Relaxed structures from a DFT study of the gas-phase abstraction Pt(CH3)3Cp + H → Pt(CH2)(CH3)2Cp + H2

They can include metastable forms and fragments. Learned potentials proposed many of the starting structures.

A free molecule (8 C, 13 H and 1 Pt atoms, doublet), relaxed in ωB97X-D3(BJ):
22
pbc="F F F"
Pt -0.209 0.032 -0.054
C -1.99 -0.428 -0.784
H -2.197 -1.469 -1.058
H -2.838 0.265 -0.749
C -1.185 0.669 1.63
H -1.44 -0.202 2.251
H -0.512 1.335 2.193
H -2.109 1.214 1.396
C -0.545 1.933 -0.739
H 0.117 2.63 -0.202
H -1.587 2.247 -0.588
H -0.321 1.971 -1.815
C 2.072 -0.09 0.375
H 2.632 0.72 0.839
C 1.45 -1.184 1.051
H 1.41 -1.322 2.131
C 0.855 -2.037 0.083
H 0.313 -2.96 0.286
C 1.134 -1.484 -1.216
H 0.824 -1.906 -2.171
C 1.884 -0.296 -1.033
H 2.242 0.361 -1.825

The reactants' complex (8 C, 15 H and 1 Pt atoms, doublet), relaxed in ωB97X-D3(BJ):
24
pbc="F F F"
Pt 0.013 0.088 0.208
C 0.554 0.703 2.083
H 1.577 1.103 2.114
H 0.494 -0.152 2.775
H -0.14 1.489 2.421
C 0.999 1.746 -0.474
H 1.931 1.935 0.076
H 1.244 1.607 -1.539
H 0.345 2.625 -0.367
C 1.842 -0.834 0.152
H 1.804 -1.757 0.75
H 2.642 -0.194 0.55
H 2.088 -1.091 -0.89
C -1.422 -1.729 -0.015
H -1.147 -2.731 0.31
C -2.086 -0.749 0.767
H -2.385 -0.862 1.809
C -2.269 0.425 -0.032
H -2.772 1.341 0.273
C -1.733 0.144 -1.329
H -1.714 0.835 -2.172
C -1.2 -1.171 -1.323
H -0.73 -1.677 -2.165
H 2.063 -1.093 -3.985
